Relaxed structures: LaRuNAs

In LaRuNAs, every Ru atom was replaced by Mo or Pt. Each began in the structure of LaRuNAs, and the atoms and the lattice relaxed within its symmetry.

LaRuNAs (P4/nmm), relaxed in optB86b-vdW (VASP):
{"group": "P4/nmm", "origin": 2, "cell": {"a": 4.071, "c": 8.353}, "sites": [["As", "2c", 0.25, 0.25, 0.1513], ["La", "2c", 0.25, 0.25, 0.6609], ["N", "2c", 0.25, 0.25, 0.3789], ["Ru", "2a", 0.25, 0.75, 0]]}

LaRuNAs (P4/nmm), relaxed in BEEF-vdW (VASP):
{"group": "P4/nmm", "origin": 2, "cell": {"a": 4.113, "c": 8.368}, "sites": [["As", "2c", 0.25, 0.25, 0.1514], ["La", "2c", 0.25, 0.25, 0.6612], ["N", "2c", 0.25, 0.25, 0.379], ["Ru", "2a", 0.25, 0.75, 0]]}

LaRuNAs (P4/nmm), relaxed in HSE06 (our DFT code):
{"group": "P4/nmm", "origin": 2, "cell": {"a": 4.065, "c": 8.256}, "sites": [["As", "2c", 0.25, 0.25, 0.1495], ["La", "2c", 0.25, 0.25, 0.6622], ["N", "2c", 0.25, 0.25, 0.3752], ["Ru", "2a", 0.25, 0.75, 0]]}

LaMoNAs (P4/nmm), unstable to distortion according to a learned potential, relaxed in PBEsol (our DFT code):
{"group": "P4/nmm", "origin": 2, "cell": {"a": 3.956, "c": 8.879}, "sites": [["As", "2c", 0.25, 0.25, 0.1721], ["La", "2c", 0.25, 0.25, 0.6496], ["Mo", "2a", 0.25, 0.75, 0], ["N", "2c", 0.25, 0.25, 0.3846]]}

LaMoNAs (P4/nmm), unstable to distortion according to a learned potential, relaxed in BEEF-vdW (VASP):
{"group": "P4/nmm", "origin": 2, "cell": {"a": 4.025, "c": 8.961}, "sites": [["As", "2c", 0.25, 0.25, 0.171], ["La", "2c", 0.25, 0.25, 0.6501], ["Mo", "2a", 0.25, 0.75, 0], ["N", "2c", 0.25, 0.25, 0.3852]]}

LaMoNAs (P4/nmm), unstable to distortion according to a learned potential, relaxed in HSE06 (our DFT code):
{"group": "P4/nmm", "origin": 2, "cell": {"a": 4.0, "c": 8.819}, "sites": [["As", "2c", 0.25, 0.25, 0.1682], ["La", "2c", 0.25, 0.25, 0.6501], ["Mo", "2a", 0.25, 0.75, 0], ["N", "2c", 0.25, 0.25, 0.3813]]}

LaPtNAs (P4/nmm), unstable to distortion according to a learned potential, relaxed in PBEsol (our DFT code):
{"group": "P4/nmm", "origin": 2, "cell": {"a": 4.084, "c": 8.468}, "sites": [["As", "2c", 0.25, 0.25, 0.1647], ["La", "2c", 0.25, 0.25, 0.659], ["N", "2c", 0.25, 0.25, 0.3836], ["Pt", "2a", 0.25, 0.75, 0]]}

LaPtNAs (P4/nmm), unstable to distortion according to a learned potential, relaxed in optB86b-vdW (VASP):
{"group": "P4/nmm", "origin": 2, "cell": {"a": 4.119, "c": 8.539}, "sites": [["As", "2c", 0.25, 0.25, 0.1648], ["La", "2c", 0.25, 0.25, 0.6591], ["N", "2c", 0.25, 0.25, 0.385], ["Pt", "2a", 0.25, 0.75, 0]]}

LaPtNAs (P4/nmm), unstable to distortion according to a learned potential, relaxed in BEEF-vdW (VASP):
{"group": "P4/nmm", "origin": 2, "cell": {"a": 4.186, "c": 8.52}, "sites": [["As", "2c", 0.25, 0.25, 0.1642], ["La", "2c", 0.25, 0.25, 0.6597], ["N", "2c", 0.25, 0.25, 0.3854], ["Pt", "2a", 0.25, 0.75, 0]]}

LaPtNAs (P4/nmm), unstable to distortion according to a learned potential, relaxed in HSE06 (our DFT code):
{"group": "P4/nmm", "origin": 2, "cell": {"a": 4.141, "c": 8.366}, "sites": [["As", "2c", 0.25, 0.25, 0.1618], ["La", "2c", 0.25, 0.25, 0.6612], ["N", "2c", 0.25, 0.25, 0.3815], ["Pt", "2a", 0.25, 0.75, 0]]}

LaMoNAs (P4/nmm), held on the lattice of LaRuNAs, relaxed in r2SCAN (our DFT code):
{"group": "P4/nmm", "origin": 2, "cell": {"a": 4.08, "c": 8.316}, "sites": [["As", "2c", 0.25, 0.25, 0.166], ["La", "2c", 0.25, 0.25, 0.6563], ["Mo", "2a", 0.25, 0.75, 0], ["N", "2c", 0.25, 0.25, 0.386]]}

LaMoNAs (P4/nmm), held on the lattice of LaRuNAs, relaxed in PBEsol (our DFT code):
{"group": "P4/nmm", "origin": 2, "cell": {"a": 4.045, "c": 8.282}, "sites": [["As", "2c", 0.25, 0.25, 0.1674], ["La", "2c", 0.25, 0.25, 0.6573], ["Mo", "2a", 0.25, 0.75, 0], ["N", "2c", 0.25, 0.25, 0.3875]]}

LaMoNAs (P4/nmm), held on the lattice of LaRuNAs, relaxed in BEEF-vdW (VASP):
{"group": "P4/nmm", "origin": 2, "cell": {"a": 4.113, "c": 8.368}, "sites": [["As", "2c", 0.25, 0.25, 0.1664], ["La", "2c", 0.25, 0.25, 0.6572], ["Mo", "2a", 0.25, 0.75, 0], ["N", "2c", 0.25, 0.25, 0.388]]}

LaMoNAs (P4/nmm), held on the lattice of LaRuNAs, relaxed in HSE06 (our DFT code):
{"group": "P4/nmm", "origin": 2, "cell": {"a": 4.065, "c": 8.255}, "sites": [["As", "2c", 0.25, 0.25, 0.1651], ["La", "2c", 0.25, 0.25, 0.6566], ["Mo", "2a", 0.25, 0.75, 0], ["N", "2c", 0.25, 0.25, 0.3852]]}
